Relaxed structures: P-4m2 CdZnTe2(100) [zincblende (110)] on I4/mmm Ca4Bi2O(001)

3 cells of CdZnTe2(100) on 4 of Ca4Bi2O(001), with [001] along [1-10]; the film is strained by +4.7% and +0.5% in the plane and −2.2% along its normal. The learned potential PET-MAD placed the film on the substrate, for up to three pairs of terminations. DFT then relaxed up to 6 Å on each side of the interface, with the rest of the substrate held and the rest of the film rigid, and the same atoms of each slab alone.

The interface (24 Bi, 48 Ca, 15 Cd, 12 O, 30 Te and 15 Zn atoms), relaxed in r2SCAN+rVV10:
144
Lattice="4.7218 4.7218 0 -9.4436 9.4436 0 0 0 57.6" pbc="T T F"
Ca -0.003 4.722 6.778
Ca 4.719 4.722 6.778
Ca -4.724 9.444 6.778
Ca -0.003 9.444 6.778
Bi 2.355 2.361 6.921
Bi -2.367 7.083 6.921
Bi 2.355 7.083 6.921
Bi -2.367 11.805 6.921
O -0.001 4.72 9.239
O 4.721 4.72 9.239
O -4.723 9.442 9.239
O -0.001 9.442 9.239
Ca -0.001 2.36 9.304
Ca -2.363 4.721 9.303
Ca 2.358 4.721 9.303
Ca -4.722 7.082 9.304
Ca -0.001 7.082 9.304
Ca -7.085 9.443 9.303
Ca -2.363 9.443 9.303
Ca -4.722 11.803 9.304
Bi -2.361 2.361 11.622
Bi 2.361 2.361 11.622
Bi -7.083 7.083 11.622
Bi -2.361 7.083 11.622
Ca 0 0 11.993
Ca -4.722 4.722 11.993
Ca 0 4.722 11.993
Ca -4.722 9.444 11.993
Ca -2.361 2.361 14.851
Ca 2.361 2.361 14.851
Ca -7.083 7.083 14.851
Ca -2.361 7.083 14.851
Bi 0 0 15.223
Bi -4.722 4.722 15.223
Bi 0 4.722 15.223
Bi -4.722 9.444 15.223
O -2.361 2.361 17.539
Ca 0 2.361 17.539
O 2.361 2.361 17.539
Ca -2.361 4.722 17.539
Ca 2.361 4.722 17.539
O -7.083 7.083 17.539
Ca -4.722 7.083 17.539
O -2.361 7.083 17.539
Ca 0 7.083 17.539
Ca -7.083 9.444 17.539
Ca -2.361 9.444 17.539
Ca -4.722 11.805 17.539
Bi 0 0 19.855
Bi -4.722 4.722 19.855
Bi 0 4.722 19.855
Bi -4.722 9.444 19.855
Ca -2.361 2.361 20.226
Ca 2.361 2.361 20.226
Ca -7.083 7.083 20.226
Ca -2.361 7.083 20.226
Ca 0 0 23.084
Ca -4.722 4.722 23.084
Ca 0 4.722 23.084
Ca -4.722 9.444 23.084
Bi -2.361 2.361 23.456
Bi 2.361 2.361 23.456
Bi -7.083 7.083 23.456
Bi -2.361 7.083 23.456
O -4.702 4.733 25.625
O 0.014 0.017 25.687
O -4.737 9.422 25.744
Ca -2.353 9.466 25.737
Ca -4.694 11.803 25.742
Ca -0.015 2.342 25.755
Ca -2.382 4.707 25.751
Ca 2.389 4.74 25.766
Ca -4.749 7.068 25.75
Ca 0.022 7.114 25.761
Ca -7.088 9.411 25.755
O -0.008 4.712 25.894
Bi 2.338 7.063 28.067
Bi -2.306 7.181 28.1
Bi -2.406 11.745 28.064
Bi -6.978 11.847 28.107
Ca -0.032 4.694 28.306
Ca -4.762 9.385 28.353
Ca 0.027 0.059 28.567
Ca -4.647 4.746 28.641
Cd -2.847 7.78 30.992
Cd -6.336 11.244 30.987
Te 0.298 1.762 31.322
Te -2.838 4.967 31.324
Te -5.559 8.531 31.349
Cd -0.227 4.379 31.975
Zn -6.881 7.197 33.218
Te -1.727 9.231 33.198
Te -4.852 12.327 33.199
Te 1.408 6.032 33.424
Zn -0.659 0.719 33.505
Zn -3.887 3.971 33.49
Cd -3.037 7.97 35.406
Cd -6.095 11.018 35.413
Te -5.873 8.187 35.501
Te 0.487 1.899 35.571
Cd 0.077 4.698 35.57
Te -2.721 5.107 35.57
Zn -0.677 0.792 37.666
Zn -3.825 3.94 37.666
Te 1.405 6.021 37.666
Zn -6.973 7.088 37.666
Te -1.743 9.169 37.666
Te -4.891 12.317 37.666
Te 0.422 1.892 39.833
Cd 0.104 4.725 39.833
Te -2.726 5.04 39.833
Cd -3.044 7.873 39.833
Te -5.874 8.187 39.833
Cd -6.192 11.021 39.833
Zn -0.677 0.792 42
Zn -3.825 3.94 42
Te 1.405 6.021 42
Zn -6.973 7.088 42
Te -1.743 9.169 42
Te -4.891 12.317 42
Te 0.422 1.892 44.167
Cd 0.104 4.725 44.166
Te -2.726 5.04 44.167
Cd -3.044 7.873 44.166
Te -5.874 8.187 44.167
Cd -6.192 11.021 44.166
Zn -0.677 0.792 46.333
Zn -3.825 3.94 46.333
Te 1.405 6.021 46.333
Zn -6.973 7.088 46.333
Te -1.743 9.169 46.333
Te -4.891 12.317 46.333
Te 0.462 1.935 48.452
Te -2.686 5.083 48.452
Te -5.833 8.231 48.452
Cd 0.148 4.769 48.588
Cd -3 7.917 48.588
Cd -6.147 11.065 48.588
Zn 3.74 5.209 50.072
Zn 0.592 8.356 50.072
Zn -2.556 11.504 50.072
Te 1.361 5.977 50.839
Te -1.787 9.125 50.839
Te -4.935 12.272 50.839

The strained slab of P-4m2 CdZnTe2(100) [zincblende (110)] alone (15 Cd, 30 Te and 15 Zn atoms), relaxed in r2SCAN+rVV10:
60
Lattice="4.7218 4.7218 0 -9.4436 9.4436 0 0 0 33.6" pbc="T T F"
Te 0.31 1.771 6.917
Te -2.838 4.92 6.92
Te -5.986 8.068 6.921
Cd -0.231 4.379 7.646
Cd -3.379 7.528 7.645
Cd -6.525 10.678 7.644
Zn -0.674 0.785 9.13
Zn -3.823 3.933 9.131
Zn -6.972 7.081 9.132
Te 1.402 6.013 9.187
Te -1.747 9.159 9.188
Te -4.894 12.307 9.188
Te 0.42 1.883 11.336
Te -2.729 5.03 11.334
Te -5.876 8.177 11.335
Cd 0.105 4.716 11.379
Cd -3.043 7.863 11.38
Cd -6.191 11.011 11.381
Zn -0.664 0.794 13.51
Zn -3.812 3.942 13.51
Te 1.417 6.024 13.509
Zn -6.96 7.09 13.51
Te -1.73 9.172 13.509
Te -4.878 12.32 13.509
Te 0.434 1.894 15.677
Cd 0.116 4.727 15.676
Te -2.714 5.042 15.677
Cd -3.032 7.875 15.676
Te -5.862 8.19 15.677
Cd -6.179 11.023 15.676
Zn -0.664 0.794 17.843
Zn -3.812 3.942 17.843
Te 1.417 6.024 17.843
Zn -6.96 7.09 17.843
Te -1.73 9.172 17.843
Te -4.878 12.32 17.843
Te 0.434 1.894 20.01
Cd 0.116 4.727 20.01
Te -2.714 5.042 20.01
Cd -3.032 7.875 20.01
Te -5.862 8.19 20.01
Cd -6.179 11.023 20.01
Zn -0.664 0.794 22.177
Zn -3.812 3.942 22.177
Te 1.417 6.024 22.177
Zn -6.96 7.09 22.177
Te -1.73 9.172 22.177
Te -4.878 12.32 22.177
Te 0.475 1.938 24.296
Te -2.673 5.086 24.296
Te -5.821 8.233 24.296
Cd 0.161 4.772 24.432
Cd -2.987 7.92 24.432
Cd -6.135 11.068 24.432
Zn 3.752 5.211 25.915
Zn 0.604 8.359 25.915
Zn -2.544 11.507 25.915
Te 1.373 5.979 26.683
Te -1.775 9.127 26.683
Te -4.923 12.275 26.683

The interface (24 Bi, 48 Ca, 15 Cd, 12 O, 30 Te and 15 Zn atoms), relaxed in r2SCAN+rVV10:
144
Lattice="4.7218 4.7218 0 -9.4436 9.4436 0 0 0 57.6" pbc="T T F"
Ca -0.003 4.722 6.877
Ca 4.719 4.722 6.877
Ca -4.724 9.444 6.877
Ca -0.003 9.444 6.877
Bi 2.355 2.361 7.02
Bi -2.367 7.083 7.02
Bi 2.355 7.083 7.02
Bi -2.367 11.805 7.02
O -0.001 4.72 9.338
O 4.721 4.72 9.338
O -4.723 9.442 9.338
O -0.001 9.442 9.338
Ca -0.001 2.36 9.403
Ca -2.363 4.721 9.402
Ca 2.358 4.721 9.402
Ca -4.722 7.082 9.403
Ca -0.001 7.082 9.403
Ca -7.085 9.443 9.402
Ca -2.363 9.443 9.402
Ca -4.722 11.803 9.403
Bi -2.361 2.361 11.721
Bi 2.361 2.361 11.721
Bi -7.083 7.083 11.721
Bi -2.361 7.083 11.721
Ca 0 0 12.092
Ca -4.722 4.722 12.092
Ca 0 4.722 12.092
Ca -4.722 9.444 12.092
Ca -2.361 2.361 14.95
Ca 2.361 2.361 14.95
Ca -7.083 7.083 14.95
Ca -2.361 7.083 14.95
Bi 0 0 15.322
Bi -4.722 4.722 15.322
Bi 0 4.722 15.322
Bi -4.722 9.444 15.322
O -2.361 2.361 17.638
Ca 0 2.361 17.638
O 2.361 2.361 17.638
Ca -2.361 4.722 17.638
Ca 2.361 4.722 17.638
O -7.083 7.083 17.638
Ca -4.722 7.083 17.638
O -2.361 7.083 17.638
Ca 0 7.083 17.638
Ca -7.083 9.444 17.638
Ca -2.361 9.444 17.638
Ca -4.722 11.805 17.638
Bi 0 0 19.954
Bi -4.722 4.722 19.954
Bi 0 4.722 19.954
Bi -4.722 9.444 19.954
Ca -2.361 2.361 20.326
Ca 2.361 2.361 20.326
Ca -7.083 7.083 20.326
Ca -2.361 7.083 20.326
Ca 0 0 23.183
Ca -4.722 4.722 23.183
Ca 0 4.722 23.183
Ca -4.722 9.444 23.183
Bi -2.361 2.361 23.555
Bi 2.361 2.361 23.555
Bi -7.083 7.083 23.555
Bi -2.361 7.083 23.555
O -4.704 9.449 25.733
Ca 0.033 2.35 25.838
Ca -7.073 9.464 25.824
Ca -4.745 11.791 25.846
O -4.731 14.144 25.806
Ca -2.35 4.731 25.89
O 0.013 4.737 25.901
Ca 2.369 4.689 25.86
Ca -4.709 7.104 25.874
Ca -0.022 7.068 25.875
Ca -2.384 9.423 25.862
O -0.013 9.426 26.011
Bi -7.11 11.742 28.13
Bi -2.231 2.371 28.244
Bi -2.407 7.052 28.155
Bi -7.049 7.198 28.233
Ca -4.727 14.131 28.434
Ca 0.029 4.753 28.525
Ca -0.05 9.404 28.46
Ca -4.669 9.466 28.694
Zn 2.938 6.301 30.996
Zn -3.007 12.318 31.004
Te 0.294 6.494 31.262
Te -2.742 9.671 31.269
Te -5.517 13.242 31.316
Zn -0.391 8.868 31.961
Cd -7.06 11.693 33.128
Te -0.461 2.526 33.202
Te -6.734 8.855 33.207
Te -3.633 5.648 33.436
Cd -0.807 5.254 33.528
Cd -3.998 8.478 33.492
Zn 3.231 6.113 35.425
Zn -3.155 12.508 35.419
Te -5.807 12.909 35.43
Te 0.569 6.652 35.539
Te -2.627 9.843 35.534
Zn -0.031 9.249 35.569
Te -0.456 2.522 37.646
Cd -0.774 5.355 37.646
Te -3.604 5.67 37.646
Cd -3.922 8.503 37.646
Te -6.752 8.818 37.646
Cd -7.07 11.651 37.646
Zn 3.167 6.144 39.813
Te 0.527 6.652 39.813
Zn 0.019 9.292 39.813
Te -2.621 9.8 39.813
Zn -3.129 12.44 39.813
Te -5.769 12.948 39.813
Te -0.456 2.522 41.98
Cd -0.774 5.355 41.98
Te -3.604 5.67 41.98
Cd -3.922 8.503 41.98
Te -6.752 8.818 41.98
Cd -7.07 11.651 41.98
Zn 3.167 6.144 44.147
Te 0.527 6.652 44.147
Zn 0.019 9.292 44.147
Te -2.621 9.8 44.147
Zn -3.129 12.44 44.147
Te -5.769 12.948 44.147
Te -0.456 2.522 46.314
Cd -0.774 5.355 46.313
Te -3.604 5.67 46.314
Cd -3.922 8.503 46.313
Te -6.752 8.818 46.314
Cd -7.07 11.651 46.313
Zn 3.182 6.158 48.523
Te 0.533 6.66 48.485
Zn 0.034 9.306 48.523
Te -2.615 9.808 48.485
Zn -3.114 12.454 48.523
Te -5.763 12.955 48.485
Cd -1.101 5.028 50.027
Cd -4.249 8.176 50.027
Cd -7.397 11.324 50.027
Te -0.562 2.419 50.743
Te -3.709 5.567 50.743
Te -6.857 8.714 50.743

The strained slab of P-4m2 CdZnTe2(100) [zincblende (110)] alone (15 Cd, 30 Te and 15 Zn atoms), relaxed in r2SCAN+rVV10:
60
Lattice="4.7218 4.7218 0 -9.4436 9.4436 0 0 0 33.6" pbc="T T F"
Te 0.463 6.574 6.914
Te -2.685 9.721 6.915
Te -5.833 12.87 6.915
Zn 2.84 5.805 7.693
Zn -0.308 8.953 7.694
Zn -3.456 12.1 7.694
Cd -0.764 5.353 9.147
Cd -3.91 8.5 9.147
Cd -7.059 11.649 9.148
Te -0.443 2.526 9.32
Te -3.591 5.672 9.321
Te -6.737 8.822 9.321
Te 0.506 6.617 11.397
Te -2.641 9.765 11.397
Te -5.789 12.914 11.398
Zn 3.15 6.112 11.463
Zn 0.002 9.259 11.464
Zn -3.146 12.407 11.463
Te -0.453 2.512 13.589
Cd -0.771 5.345 13.588
Te -3.6 5.66 13.589
Cd -3.918 8.493 13.588
Te -6.748 8.808 13.589
Cd -7.066 11.641 13.588
Zn 3.171 6.134 15.756
Te 0.531 6.642 15.755
Zn 0.023 9.282 15.756
Te -2.617 9.79 15.755
Zn -3.125 12.43 15.756
Te -5.765 12.937 15.755
Te -0.453 2.512 17.923
Cd -0.771 5.345 17.922
Te -3.6 5.66 17.923
Cd -3.918 8.493 17.922
Te -6.748 8.808 17.923
Cd -7.066 11.641 17.922
Zn 3.171 6.134 20.089
Te 0.531 6.642 20.089
Zn 0.023 9.282 20.089
Te -2.617 9.79 20.089
Zn -3.125 12.43 20.089
Te -5.765 12.937 20.089
Te -0.453 2.512 22.256
Cd -0.771 5.345 22.256
Te -3.6 5.66 22.256
Cd -3.918 8.493 22.256
Te -6.748 8.808 22.256
Cd -7.066 11.641 22.256
Te 0.537 6.65 24.428
Te -2.611 9.797 24.428
Te -5.759 12.945 24.428
Zn 3.186 6.148 24.465
Zn 0.038 9.296 24.465
Zn -3.11 12.444 24.465
Cd -1.097 5.018 25.969
Cd -4.245 8.166 25.969
Cd -7.393 11.314 25.969
Te -0.558 2.409 26.686
Te -3.706 5.556 26.686
Te -6.854 8.704 26.686
